Relaxed structures: Pnnm InS(010) on P42/mnm TiO2(100)

3 cells of InS(010) on 4 of TiO2(100), with [100] along [010]; the film is strained by +2.2% and −0.3% in the plane and −0.4% along its normal. The learned potential PET-MAD placed the film on the substrate, for up to three pairs of terminations. DFT then relaxed up to 6 Å on each side of the interface, with the rest of the substrate held and the rest of the film rigid, and the same atoms of each slab alone.

The interface (30 In, 64 O, 30 S and 32 Ti atoms), relaxed in r2SCAN+rVV10:
156
Lattice="0 4.5875 0 -11.8296 0 0 0 0 57.6" pbc="T T F"
O -8.874 1.715 6.614
O -5.917 1.715 6.614
O -2.959 1.715 6.614
O -0.002 1.715 6.614
Ti -10.354 2.211 7.589
Ti -7.397 2.211 7.589
Ti -4.44 2.211 7.589
Ti -1.482 2.211 7.589
O -11.827 3.413 8.371
O -8.87 3.413 8.371
O -5.912 3.413 8.371
O -2.955 3.413 8.371
O -10.35 1.005 8.958
O -7.393 1.005 8.958
O -4.435 1.005 8.958
O -1.478 1.005 8.958
Ti -8.882 4.555 9.831
Ti -5.925 4.555 9.831
Ti -2.967 4.555 9.831
Ti -0.01 4.555 9.831
O -10.352 3.74 10.726
O -7.394 3.74 10.726
O -4.437 3.74 10.726
O -1.479 3.74 10.726
O -8.872 1.45 11.24
O -5.914 1.45 11.24
O -2.957 1.45 11.24
O 0 1.45 11.24
Ti -10.351 2.294 12.145
Ti -7.394 2.294 12.145
Ti -4.436 2.294 12.145
Ti -1.479 2.294 12.145
O -8.872 3.192 13.043
O -5.915 3.192 13.043
O -2.957 3.192 13.043
O 0 3.192 13.043
O -10.351 0.898 13.54
O -7.394 0.898 13.54
O -4.436 0.898 13.54
O -1.479 0.898 13.54
Ti -8.872 0 14.438
Ti -5.915 0 14.438
Ti -2.957 0 14.438
Ti 0 0 14.438
O -10.351 3.689 15.336
O -7.394 3.689 15.336
O -4.436 3.689 15.336
O -1.479 3.689 15.336
O -8.872 1.396 15.834
O -5.915 1.396 15.834
O -2.957 1.396 15.834
O 0 1.396 15.834
Ti -10.351 2.294 16.732
Ti -7.394 2.294 16.732
Ti -4.436 2.294 16.732
Ti -1.479 2.294 16.732
O -8.872 3.192 17.63
O -5.915 3.192 17.63
O -2.957 3.192 17.63
O 0 3.192 17.63
O -10.351 0.898 18.128
O -7.394 0.898 18.128
O -4.436 0.898 18.128
O -1.479 0.898 18.128
Ti -8.872 0 19.026
Ti -5.915 0 19.026
Ti -2.957 0 19.026
Ti 0 0 19.026
O -10.342 3.713 19.936
O -7.403 3.713 19.936
O -4.455 3.677 19.876
O -1.46 3.677 19.876
O -2.958 1.349 20.43
O -11.78 1.4 20.452
O -8.872 1.431 20.51
O -5.965 1.4 20.452
Ti -4.505 2.256 21.249
Ti -1.411 2.256 21.249
Ti -10.325 2.335 21.424
Ti -7.421 2.334 21.424
O -2.958 3.266 21.981
O -5.89 3.279 22.193
O -0.025 3.279 22.193
O -8.873 3.3 22.287
O -4.443 1.052 22.738
O -1.472 1.052 22.737
O -10.347 1.054 22.894
O -7.398 1.054 22.895
Ti -2.958 4.52 23.233
Ti -8.873 0.093 23.709
Ti -5.811 4.536 23.722
Ti -0.106 4.535 23.721
O -4.254 3.71 24.356
O -1.661 3.709 24.355
O -10.463 3.801 24.566
O -7.283 3.801 24.566
S -8.874 1.241 25.922
S -5.135 1.259 25.853
S -0.783 1.259 25.853
In -2.959 2.778 26.073
In -10.77 2.774 26.46
In -6.978 2.774 26.461
In -2.961 3.945 28.757
In -10.844 4.088 28.864
In -6.908 4.088 28.865
S -4.891 1.024 29.191
S -1.031 1.024 29.191
S -8.876 1.079 29.213
S -10.848 3.336 31.255
S -6.905 3.336 31.255
S -2.962 3.336 31.255
In -8.877 1.737 31.621
In -4.933 1.737 31.621
In -0.99 1.737 31.621
In -8.877 0.57 34.157
In -4.933 0.57 34.157
In -0.99 0.57 34.157
S -10.848 3.557 34.52
S -6.905 3.557 34.52
S -2.962 3.557 34.52
S -8.877 1.262 36.585
S -4.934 1.262 36.585
S -0.991 1.262 36.585
In -10.849 2.862 36.947
In -6.905 2.862 36.947
In -2.962 2.862 36.947
In -10.849 4.034 39.481
In -6.906 4.034 39.481
In -2.963 4.034 39.481
S -8.878 1.048 39.845
S -4.935 1.048 39.845
S -0.992 1.048 39.845
S -10.848 3.336 41.908
S -6.905 3.336 41.908
S -2.962 3.336 41.908
In -8.877 1.737 42.273
In -4.933 1.737 42.273
In -0.99 1.737 42.273
In -8.877 0.57 44.81
In -4.933 0.57 44.81
In -0.99 0.57 44.81
S -10.848 3.557 45.173
S -6.905 3.557 45.173
S -2.962 3.557 45.173
S -8.875 1.262 47.256
S -4.932 1.262 47.256
S -0.988 1.262 47.256
In -10.846 2.86 47.59
In -6.903 2.86 47.59
In -2.96 2.86 47.59
In -10.866 4.266 49.984
In -6.923 4.266 49.984
In -2.98 4.266 49.984
S -8.89 0.703 50.996
S -4.947 0.703 50.996
S -1.004 0.703 50.996

The strained slab of Pnnm InS(010) alone (30 In and 30 S atoms), relaxed in r2SCAN+rVV10:
60
Lattice="0 4.5875 0 -11.8296 0 0 0 0 40.32" pbc="T T F"
S -8.889 1.609 7.374
S -4.946 1.606 7.377
S -1.002 1.607 7.376
In -10.86 2.582 8.422
In -6.917 2.582 8.423
In -2.974 2.58 8.423
In -10.855 4.027 10.785
In -6.911 4.028 10.785
In -2.968 4.027 10.785
S -8.883 1.041 11.128
S -4.939 1.041 11.128
S -0.996 1.041 11.128
S -10.854 3.335 13.203
S -6.91 3.335 13.203
S -2.967 3.335 13.203
In -8.882 1.735 13.569
In -4.939 1.735 13.569
In -0.995 1.735 13.569
In -8.882 0.569 16.105
In -4.939 0.569 16.105
In -0.996 0.569 16.105
S -10.854 3.556 16.469
S -6.91 3.556 16.469
S -2.967 3.556 16.469
S -8.882 1.261 18.533
S -4.939 1.261 18.533
S -0.996 1.261 18.533
In -10.854 2.861 18.896
In -6.911 2.861 18.896
In -2.967 2.861 18.896
In -10.855 4.033 21.429
In -6.911 4.033 21.429
In -2.968 4.033 21.429
S -8.883 1.047 21.793
S -4.94 1.047 21.793
S -0.997 1.047 21.793
S -10.854 3.335 23.856
S -6.91 3.335 23.856
S -2.967 3.335 23.856
In -8.882 1.735 24.222
In -4.939 1.735 24.222
In -0.995 1.735 24.222
In -8.882 0.569 26.758
In -4.939 0.569 26.758
In -0.996 0.569 26.758
S -10.854 3.556 27.121
S -6.91 3.556 27.121
S -2.967 3.556 27.121
S -8.88 1.26 29.204
S -4.937 1.26 29.204
S -0.994 1.26 29.204
In -10.851 2.858 29.538
In -6.908 2.858 29.538
In -2.965 2.858 29.538
In -10.871 4.264 31.933
In -6.928 4.264 31.933
In -2.985 4.264 31.933
S -8.896 0.702 32.944
S -4.952 0.702 32.944
S -1.009 0.702 32.944
